Relaxed point defects in ZrGePd (F-43m)

Each is one defect in a periodic cell, named by the atoms that it adds and removes. Nearby atoms may have rearranged, and its site needn't be the most stable one. Unless it was free, the lattice is the bulk crystal's, which may come from another functional.

Pd in place of one Zr atom (Ge36Pd37Zr35, charge -4), relaxed in r2SCAN+rVV10:
108
Lattice="0 -6.1149 12.2298 12.2298 0 6.1149 -6.1149 12.2298 0" pbc="T T T"
Pd 1.531 1.536 1.528
Pd -1.546 4.598 1.531
Ge -0.011 -0.006 3.004
Zr 3.023 -0.013 3.015
Zr -0.016 3.013 3.018
Ge 3.036 3.031 3.034
Ge -0.012 6.096 3.048
Zr -0.007 9.154 3.043
Zr -3.062 6.104 3.064
Ge -3.059 9.164 3.057
Pd 1.533 -1.535 4.6
Pd -1.544 1.536 4.607
Pd 4.574 1.52 4.571
Pd 1.513 4.567 4.571
Pd -1.528 7.631 4.585
Pd 4.558 7.588 4.564
Pd 1.484 10.68 4.565
Zr -0.003 -0.007 6.104
Ge 3.054 -0.004 6.101
Zr 6.122 0.001 6.1
Ge 9.149 0.002 6.117
Ge -0.011 3.05 6.105
Zr 3.05 3.046 6.098
Zr 9.172 3.044 6.12
Ge 6.097 3.054 6.104
Ge -3.062 6.108 6.113
Zr 0.003 6.103 6.108
Ge 3.041 6.104 6.102
Zr 6.107 6.114 6.112
Ge 9.161 6.104 6.106
Ge 6.113 9.143 6.115
Zr -3.049 9.172 6.108
Ge -0.001 9.164 6.105
Zr 3.088 9.199 6.097
Pd 4.593 -1.524 7.633
Pd 1.526 1.528 7.637
Pd -1.531 4.584 7.639
Pd 4.57 4.58 7.64
Pd 1.527 7.641 7.631
Pd -4.57 7.662 7.615
Pd 7.609 1.546 7.661
Pd 7.652 7.612 7.662
Pd 4.532 10.647 7.758
Zr 0.005 -3.071 9.174
Ge 3.064 -3.053 9.162
Ge -0.01 -0.007 9.16
Zr 3.056 -0.005 9.159
Ge 6.108 -0.005 9.17
Zr 9.178 0.01 9.163
Ge -3.066 3.042 9.158
Zr -0.011 3.048 9.165
Ge 3.044 3.051 9.161
Zr 6.104 3.06 9.175
Ge 9.158 3.059 9.18
Zr -3.068 6.124 9.181
Ge -0.006 6.11 9.16
Zr 3.053 6.116 9.168
Ge 6.101 6.108 9.175
Zr 0.009 9.174 9.161
Ge 3.042 9.159 9.17
Zr 6.122 9.177 9.163
Pd -4.473 4.53 10.649
Pd 1.532 -1.513 10.684
Pd 7.637 -1.53 10.702
Pd -1.534 1.52 10.69
Pd 4.574 1.524 10.692
Pd 1.519 4.58 10.686
Pd 7.629 4.585 10.71
Pd 4.577 7.639 10.7
Pd -1.505 7.651 10.685
Ge -0.01 -3.11 12.219
Zr 3.021 -3.101 12.212
Ge 6.107 -3.067 12.222
Zr 9.17 -3.064 12.229
Zr -0.012 -0.023 12.22
Ge 3.046 -0.016 12.215
Zr 6.104 -0.007 12.228
Ge 9.158 -0.004 12.228
Ge -0.013 3.044 12.216
Zr 3.038 3.044 12.218
Ge 6.098 3.048 12.229
Zr -3.072 3.054 12.237
Zr 9.159 3.056 12.238
Ge -3.112 6.108 12.217
Zr -0.008 6.109 12.227
Ge 3.041 6.106 12.225
Zr 6.106 6.115 12.242
Ge 6.106 9.172 12.223
Pd 4.572 -1.546 13.741
Pd 1.516 1.51 13.743
Pd 4.561 4.564 13.714
Pd 7.641 -4.593 13.756
Pd 10.69 -1.526 13.753
Pd 7.626 1.527 13.758
Pd -1.516 4.574 13.755
Zr 6.108 -3.072 15.277
Ge 9.154 -3.059 15.273
Zr 3.04 -0.029 15.268
Ge 6.097 -0.012 15.274
Zr 9.16 -0.008 15.285
Ge 3.038 3.038 15.27
Zr 6.095 3.082 15.32
Ge -0.01 6.105 15.274
Zr 3.083 6.099 15.314
Ge 6.115 6.115 15.266
Pd 10.646 -4.47 16.763
Pd 7.627 -1.533 16.807
Pd 5.231 5.231 17.463

One Zr vacancy (Ge36Pd36Zr35, charge -4), relaxed in r2SCAN+rVV10:
107
Lattice="0 -6.1149 12.2298 12.2298 0 6.1149 -6.1149 12.2298 0" pbc="T T T"
Pd 1.553 1.554 1.549
Pd -1.537 4.603 1.535
Ge -0.001 0.001 2.992
Zr 3.033 -0.007 3.026
Zr -0.007 3.023 3.028
Ge 3.049 3.046 3.048
Zr -3.058 6.113 3.064
Ge -0.004 6.105 3.055
Ge -3.057 9.169 3.058
Zr 0.004 9.167 3.053
Pd 1.536 -1.53 4.604
Pd -1.536 1.538 4.611
Pd 4.584 1.525 4.581
Pd 1.521 4.58 4.583
Pd -1.523 7.642 4.59
Pd 4.579 7.621 4.575
Pd 1.515 10.696 4.576
Ge 0 -3.055 6.115
Zr 0.002 -0.004 6.112
Ge 3.058 0.001 6.109
Zr 6.129 0.002 6.108
Ge 9.239 -0.001 6.113
Zr 9.201 3.027 6.121
Zr -3.061 3.062 6.129
Ge -0.007 3.059 6.116
Zr 3.058 3.052 6.107
Ge 6.114 3.054 6.111
Ge -3.06 6.116 6.121
Zr 0.005 6.112 6.118
Ge 3.053 6.113 6.108
Zr 6.118 6.118 6.113
Ge 9.167 6.111 6.115
Zr -3.05 9.175 6.116
Ge 0.007 9.173 6.111
Zr 3.092 9.202 6.106
Ge 6.113 9.229 6.113
Pd 4.597 -1.522 7.642
Pd 1.528 1.535 7.647
Pd 4.581 4.584 7.642
Pd 1.536 7.648 7.638
Pd -4.578 7.654 7.627
Pd 7.625 1.536 7.652
Pd -1.533 4.595 7.652
Pd 7.647 7.625 7.651
Pd 4.566 10.678 7.666
Zr 9.209 0.009 9.144
Zr 6.124 9.203 9.145
Zr 0.007 -3.086 9.202
Ge 3.061 -3.053 9.168
Zr 6.131 -3.05 9.169
Ge -0.005 -0.001 9.172
Zr 3.061 0.001 9.168
Ge 6.119 0.003 9.172
Ge -3.071 3.065 9.182
Zr -0.007 3.059 9.177
Ge 3.052 3.059 9.168
Zr 6.116 3.062 9.175
Ge 9.166 3.058 9.178
Zr -3.086 6.126 9.208
Ge -0.001 6.119 9.169
Zr 3.063 6.123 9.172
Ge 6.11 6.117 9.174
Ge 3.066 9.182 9.162
Pd 1.535 -1.507 10.693
Pd 7.652 -1.519 10.7
Pd -1.534 1.534 10.704
Pd 4.583 1.534 10.699
Pd -4.564 4.563 10.682
Pd 1.53 4.589 10.696
Pd 7.639 4.588 10.711
Pd -1.505 7.655 10.694
Pd 4.589 7.651 10.698
Ge -0.002 -3.123 12.228
Zr 3.03 -3.089 12.222
Ge 6.119 -3.057 12.226
Zr 9.183 -3.055 12.232
Zr -0.006 -0.012 12.227
Ge 3.055 -0.008 12.224
Zr 6.117 0 12.231
Ge 9.17 0 12.234
Zr -3.088 3.083 12.238
Ge -0.007 3.053 12.226
Zr 3.053 3.057 12.229
Ge 6.109 3.057 12.235
Ge -3.125 6.115 12.227
Zr -0.003 6.117 12.233
Ge 3.056 6.116 12.229
Zr 6.114 6.122 12.241
Pd 4.579 4.581 13.74
Pd 7.651 -4.585 13.758
Pd 4.586 -1.535 13.751
Pd 10.704 -1.528 13.767
Pd 1.528 1.52 13.753
Pd 7.638 1.531 13.765
Pd -1.511 4.581 13.761
Zr 6.119 -3.066 15.286
Ge 9.178 -3.066 15.294
Zr 3.055 -0.015 15.281
Ge 6.111 -0.006 15.285
Zr 9.173 -0.003 15.296
Ge 3.053 3.05 15.28
Zr 6.11 3.086 15.319
Ge 0 6.112 15.282
Zr 3.088 6.111 15.314
Ge 6.113 6.115 15.351
Pd 10.677 -4.559 16.792
Pd 7.644 -1.534 16.818

Pd in place of one Ge atom (Ge35Pd37Zr36, charge -3, atomic moments summing to 0.7 μB), relaxed in r2SCAN+rVV10:
108
Lattice="0 -6.1149 12.2298 12.2298 0 6.1149 -6.1149 12.2298 0" pbc="T T T"
Pd 1.42 1.457 1.421
Pd -1.524 4.596 1.526
Ge -0.001 -0.001 3.035
Zr 3.06 0.141 3.047
Zr -0.004 9.164 3.049
Zr 0.08 3.061 3.054
Pd 3.047 3.058 3.055
Zr 3.06 5.967 3.062
Zr -3.048 6.121 3.054
Ge -0.012 6.119 3.075
Ge -3.067 9.206 3.053
Ge 0.001 12.223 3.068
Pd 1.536 -1.501 4.574
Pd -1.512 1.533 4.587
Pd 4.577 7.61 4.574
Pd -1.553 7.669 4.593
Pd 1.538 10.674 4.583
Pd 4.693 1.457 4.69
Pd 1.423 4.659 4.692
Zr 3.064 3.066 6.042
Ge 0.002 -3.046 6.107
Zr 0.019 0.017 6.109
Ge 3.067 0.005 6.12
Ge 9.169 -0.014 6.107
Zr -3.036 3.065 6.113
Ge -0.013 3.068 6.136
Ge 6.132 3.053 6.126
Zr 9.182 3.065 6.112
Ge -3.073 6.126 6.124
Ge 3.039 6.108 6.126
Zr 6.107 6.096 6.104
Ge 9.172 6.114 6.114
Zr 3.061 9.138 6.107
Ge 6.104 9.144 6.102
Zr -3.07 9.196 6.121
Ge -0.008 9.17 6.125
Zr 6.162 -0.04 6.158
Zr -0.049 6.155 6.162
Pd 1.534 1.533 7.645
Pd 4.59 4.59 7.645
Pd 7.639 7.639 7.638
Pd -4.596 7.654 7.645
Pd 4.576 10.673 7.634
Pd 4.585 -1.539 7.667
Pd 7.676 1.533 7.66
Pd -1.552 4.597 7.676
Pd 1.523 7.653 7.669
Ge 3.047 -3.058 9.201
Zr 6.116 -3.059 9.198
Zr -0.003 -3.047 9.181
Ge 0.003 0.003 9.173
Zr 3.057 0.004 9.178
Ge 6.128 0.003 9.17
Zr 9.208 0.001 9.17
Ge -3.059 3.051 9.18
Zr 0.003 3.056 9.176
Ge 3.052 3.064 9.151
Zr 6.134 3.068 9.162
Ge 9.205 3.065 9.174
Zr -3.073 6.126 9.195
Ge -0.011 6.116 9.195
Zr 3.059 6.108 9.176
Ge 6.115 6.116 9.171
Ge 3.064 9.162 9.173
Zr 6.124 9.176 9.174
Pd 1.528 -1.522 10.709
Pd 7.674 -1.523 10.686
Pd -1.521 1.527 10.711
Pd 4.592 1.552 10.681
Pd -4.599 4.562 10.685
Pd 1.524 4.588 10.716
Pd 7.653 4.597 10.704
Pd -1.534 7.642 10.717
Pd 4.593 7.642 10.707
Ge -0.019 -3.066 12.212
Ge 6.133 -3.054 12.218
Zr 9.176 -3.058 12.235
Zr 0.013 -0.012 12.243
Ge 3.07 0.001 12.221
Zr 6.161 0.04 12.184
Ge 9.192 0.009 12.223
Zr 3.053 3.041 12.234
Zr -3.054 3.059 12.236
Ge -0.004 3.053 12.243
Ge 6.12 3.068 12.22
Ge -3.082 6.108 12.226
Zr -0.009 6.124 12.247
Ge 3.053 6.111 12.231
Zr 6.117 6.114 12.232
Zr 3.056 -3.062 12.309
Pd 4.692 -1.458 13.651
Pd 7.641 -4.588 13.76
Pd 10.71 -1.518 13.752
Pd 1.536 1.507 13.768
Pd 7.664 1.544 13.753
Pd -1.538 4.603 13.766
Pd 4.585 4.579 13.752
Zr 6.046 -3.055 15.289
Ge 9.147 -3.053 15.274
Ge 6.124 -0.008 15.27
Zr 9.178 0.001 15.289
Ge 3.056 3.012 15.281
Zr 6.103 3.031 15.283
Zr 3.043 6.097 15.277
Ge 6.102 6.108 15.271
Pd 10.675 -4.589 16.786
Pd 7.646 -1.524 16.815
Zr 6.065 6.071 18.292

Ge in place of one Zr atom (Ge37Pd36Zr35, charge -2), relaxed in r2SCAN+rVV10:
108
Lattice="0 -6.1149 12.2298 12.2298 0 6.1149 -6.1149 12.2298 0" pbc="T T T"
Ge 0.002 0.005 0.001
Pd 1.533 1.538 1.53
Pd -1.537 4.603 1.535
Zr 3.042 -0.007 3.035
Zr -0.009 3.035 3.04
Ge 3.041 3.042 3.04
Ge -0.002 -0.001 3.074
Zr -3.056 6.113 3.063
Ge -0.004 6.109 3.056
Zr 3.056 6.099 3.051
Ge -3.059 9.17 3.057
Zr 0.003 9.165 3.055
Pd 1.536 -1.531 4.605
Pd -1.538 1.54 4.615
Pd 4.575 1.527 4.576
Pd 1.519 4.577 4.579
Pd -1.527 7.643 4.589
Pd 4.576 7.62 4.573
Pd 1.51 10.695 4.577
Ge -0.002 -3.056 6.116
Zr -0.001 -0.002 6.135
Ge 3.052 0.001 6.114
Zr 6.103 0.002 6.11
Ge 9.153 -0.001 6.111
Ge 6.109 3.046 6.11
Zr 9.19 3.037 6.123
Zr -3.066 3.065 6.132
Ge -0.009 3.06 6.118
Zr 3.053 3.052 6.109
Ge -3.061 6.116 6.118
Zr 0.004 6.112 6.118
Ge 3.054 6.107 6.105
Zr 6.117 6.094 6.112
Ge 9.166 6.111 6.115
Ge 6.11 9.149 6.113
Zr -3.051 9.173 6.116
Ge 0.001 9.173 6.111
Zr 3.079 9.189 6.104
Pd 4.59 -1.527 7.647
Pd 4.581 4.579 7.642
Pd -4.578 7.654 7.627
Pd 1.539 7.652 7.636
Pd 4.58 10.703 7.643
Pd 1.528 1.538 7.65
Pd 7.625 1.536 7.654
Pd -1.537 4.595 7.654
Pd 7.647 7.624 7.652
Zr 0.009 -3.076 9.193
Ge 3.06 -3.056 9.171
Zr 6.135 -3.048 9.165
Ge -0.006 0.003 9.178
Zr 3.062 0.004 9.172
Ge 6.117 0 9.173
Zr 9.196 0.009 9.158
Ge -3.078 3.073 9.188
Zr -0.005 3.064 9.177
Ge 3.055 3.057 9.171
Zr 6.113 3.059 9.177
Ge 9.167 3.056 9.177
Zr -3.072 6.127 9.196
Ge 0.002 6.119 9.169
Zr 3.064 6.121 9.165
Ge 6.11 6.114 9.167
Ge 3.073 9.188 9.154
Zr 6.124 9.194 9.154
Pd 1.537 -1.508 10.694
Pd 7.658 -1.522 10.697
Pd -1.541 1.543 10.702
Pd 4.587 1.528 10.702
Pd -4.585 4.586 10.699
Pd 1.536 4.589 10.694
Pd 7.643 4.586 10.705
Pd -1.497 7.658 10.693
Pd 4.586 7.657 10.688
Zr 3.044 -3.077 12.22
Ge 6.125 -3.058 12.227
Zr 9.186 -3.054 12.232
Ge -0.001 -3.039 12.227
Zr -0.004 0.013 12.227
Ge 3.058 -0.005 12.228
Zr 6.121 -0.004 12.233
Ge 9.171 0 12.239
Zr -3.078 3.074 12.238
Ge -0.002 3.06 12.226
Zr 3.057 3.053 12.226
Ge 6.11 3.056 12.232
Ge -3.042 6.116 12.227
Zr 0.023 6.119 12.233
Ge 3.063 6.116 12.224
Zr 6.113 6.122 12.215
Pd 4.581 4.579 13.738
Pd 7.661 -4.583 13.765
Pd 4.585 -1.54 13.751
Pd 10.701 -1.531 13.776
Pd 1.533 1.526 13.759
Pd 7.638 1.533 13.772
Pd -1.508 4.58 13.763
Zr 6.119 -3.07 15.285
Ge 9.188 -3.073 15.301
Ge 6.109 -0.014 15.288
Zr 9.17 -0.002 15.3
Ge 3.055 3.053 15.282
Zr 6.109 3.074 15.307
Ge 0 6.113 15.283
Zr 3.078 6.108 15.305
Ge 6.111 6.117 15.269
Pd 10.697 -4.581 16.817
Pd 7.648 -1.546 16.817

Pd in place of one Zr atom (Ge36Pd37Zr35, charge -3, atomic moments summing to 0.8 μB), loosely relaxed in r2SCAN+rVV10:
108
Lattice="0 -6.1149 12.2298 12.2298 0 6.1149 -6.1149 12.2298 0" pbc="T T T"
Pd 1.53 1.531 1.524
Pd -1.551 4.6 1.527
Ge -0.009 -0.001 3.008
Zr 3.02 -0.015 3.015
Zr -0.017 3.014 3.017
Ge 3.033 3.028 3.033
Ge -0.017 6.095 3.046
Zr -0.016 9.148 3.039
Zr -3.072 6.108 3.055
Ge -3.067 9.164 3.055
Pd 1.53 -1.54 4.601
Pd -1.547 1.532 4.605
Pd 4.572 1.516 4.571
Pd 1.509 4.565 4.57
Pd -1.539 7.627 4.583
Pd 4.556 7.587 4.563
Pd 1.478 10.67 4.56
Zr -0.005 -0.009 6.106
Ge 3.051 -0.009 6.101
Zr 6.114 -0.01 6.097
Ge 9.132 0.007 6.098
Ge -0.014 3.047 6.105
Zr 3.046 3.04 6.096
Ge 6.102 3.042 6.099
Zr 9.182 3.053 6.108
Ge -3.07 6.103 6.113
Zr -0.002 6.102 6.105
Ge 3.039 6.095 6.099
Zr 6.102 6.101 6.107
Ge 6.138 9.131 6.066
Zr -3.059 9.163 6.111
Ge -0.009 9.158 6.103
Zr 3.079 9.191 6.084
Pd 4.588 -1.533 7.632
Pd 1.523 1.525 7.636
Pd -1.535 4.582 7.639
Pd 4.573 4.57 7.635
Pd -4.587 7.649 7.626
Pd 1.529 7.64 7.625
Pd 7.636 7.624 7.649
Pd 7.624 1.533 7.654
Pd 4.543 10.647 7.743
Zr 0.001 -3.067 9.182
Ge 3.058 -3.057 9.163
Ge -0.013 -0.007 9.16
Zr 3.054 -0.009 9.158
Ge 6.111 -0.013 9.165
Zr 9.191 -0.009 9.173
Ge -3.068 3.046 9.158
Zr -0.011 3.048 9.163
Ge 3.046 3.046 9.158
Zr 6.111 3.046 9.165
Ge 9.163 3.054 9.174
Zr -3.063 6.124 9.184
Ge -0.004 6.108 9.158
Zr 3.054 6.108 9.161
Ge 6.099 6.105 9.167
Zr 0.008 9.169 9.159
Ge 3.043 9.152 9.167
Zr 6.113 9.185 9.168
Pd -4.512 4.538 10.644
Pd 1.529 -1.515 10.684
Pd 7.64 -1.535 10.7
Pd -1.539 1.523 10.688
Pd 4.577 1.518 10.687
Pd 1.521 4.578 10.683
Pd 7.629 4.579 10.699
Pd -1.508 7.645 10.685
Pd 4.577 7.637 10.695
Ge -0.013 -3.106 12.225
Zr 3.019 -3.103 12.21
Ge 6.108 -3.072 12.221
Zr 9.17 -3.069 12.229
Zr -0.013 -0.019 12.217
Ge 3.046 -0.018 12.214
Zr 6.104 -0.013 12.225
Ge 9.159 -0.006 12.23
Ge -0.011 3.044 12.213
Zr 3.039 3.04 12.212
Ge 6.098 3.043 12.22
Zr -3.066 3.062 12.231
Zr 9.158 3.055 12.234
Ge -3.112 6.104 12.216
Zr -0.006 6.106 12.224
Ge 3.042 6.104 12.22
Zr 6.103 6.109 12.229
Ge 6.103 9.167 12.226
Pd 4.57 -1.551 13.738
Pd 1.515 1.509 13.74
Pd 4.562 4.564 13.717
Pd 7.644 -4.598 13.757
Pd 10.691 -1.53 13.754
Pd 7.627 1.524 13.757
Pd -1.521 4.572 13.75
Zr 6.106 -3.079 15.274
Ge 9.157 -3.063 15.268
Zr 3.036 -0.035 15.263
Ge 6.095 -0.021 15.269
Zr 9.16 -0.009 15.284
Ge 3.031 3.031 15.266
Zr 6.08 3.06 15.301
Ge -0.015 6.102 15.271
Zr 3.071 6.084 15.309
Ge 6.125 6.08 15.255
Pd 10.658 -4.489 16.76
Pd 7.627 -1.538 16.804
Pd 5.233 5.25 17.488
Ge 9.155 -0.005 18.332
